Relaxed structures: In0.8125Ga0.1875As/Al0.75Ga0.25As0.5625Sb0.4375 on InP(001)

Each layer is strained to the substrate's lattice, and an alloy is one quasirandom cell.

A superlattice of the two layers (Al18As39Ga11In19Sb9), relaxed in r2SCAN:
96
Lattice="8.3226 0 0 0 8.3226 0 0 0 35.976" pbc="T T T"
In 8.32 4.173 0.688
In 4.183 8.215 0.746
In 8.288 8.305 0.695
Ga 4.157 4.252 0.767
As 2.156 4.183 2.174
As 6.161 4.266 2.23
As 2.07 8.315 2.257
As 6.237 8.207 2.36
In 2.122 2.115 3.774
In 6.203 2.114 3.767
In 2.087 6.218 3.806
Ga 6.219 6.195 3.796
As 8.217 6.225 5.243
As 0 2.083 5.292
As 4.25 6.147 5.318
As 4.164 2.174 5.408
Ga 4.18 4.178 6.833
In 4.176 8.302 6.846
In 8.309 4.167 6.851
In 8.301 8.305 6.855
As 2.187 4.173 8.3
As 6.138 4.161 8.323
As 6.225 0.003 8.448
As 2.092 8.318 8.423
In 2.128 2.125 9.969
In 6.2 2.123 9.968
In 2.125 6.204 9.96
In 6.198 6.203 9.96
As 8.312 2.098 11.5
As 8.319 6.226 11.473
As 4.18 2.182 11.634
As 4.166 6.149 11.611
Ga 4.189 4.181 13.091
In 8.288 4.179 13.08
In 4.178 8.314 13.098
In 8.296 8.306 13.06
As 2.175 4.161 14.491
As 2.067 0.014 14.617
As 6.144 4.251 14.628
As 6.244 8.228 14.71
In 2.097 2.136 16.134
In 2.104 6.202 16.111
Ga 6.212 6.221 16.148
In 6.227 2.098 16.164
As 8.244 6.205 17.591
As 0.015 2.115 17.724
As 4.234 6.231 17.665
As 4.146 2.097 17.756
Al 0.065 8.284 18.957
Al 4.087 8.31 19.037
Ga 4.173 4.179 19.101
Al 8.313 4.199 19.054
As 2.06 4.196 20.44
As 2.049 8.284 20.434
As 6.271 4.191 20.48
Sb 6.265 8.316 20.522
Ga 2.013 2.086 21.792
Al 6.364 2.217 21.936
Al 2.076 6.234 21.87
Al 6.251 6.128 21.998
As 0.064 2.126 23.345
As 0.044 6.206 23.306
As 4.124 6.197 23.302
Sb 4.134 2.109 23.352
Al 0.018 8.301 24.647
Ga 4.154 8.195 24.745
Al 0.116 4.198 24.765
Ga 4.047 4.275 24.852
As 2.053 4.247 26.298
Sb 6.255 4.22 26.296
Sb 2.066 8.276 26.304
Sb 6.265 8.252 26.288
Al 2.077 2.218 27.672
Al 6.239 2.074 27.797
Al 2.067 6.14 27.892
Al 6.253 6.233 28.009
Sb 0.043 2.101 29.338
Sb 4.112 2.103 29.327
As 0.043 6.205 29.341
As 4.118 6.198 29.336
Al 0.128 8.198 30.786
Al 4.023 8.209 30.776
Ga 4.149 4.236 30.871
Al 0.012 4.271 30.864
As 6.259 4.229 32.236
Sb 6.23 8.277 32.228
As 2.066 4.203 32.267
As 2.082 8.262 32.298
Ga 2.025 2.093 33.623
Al 6.337 2.198 33.626
Al 2.093 6.211 33.732
Al 6.221 6.143 33.785
As 0.002 2.087 35.057
Sb 4.183 2.173 35.149
As 4.146 6.125 35.149
As 0.007 6.231 35.061
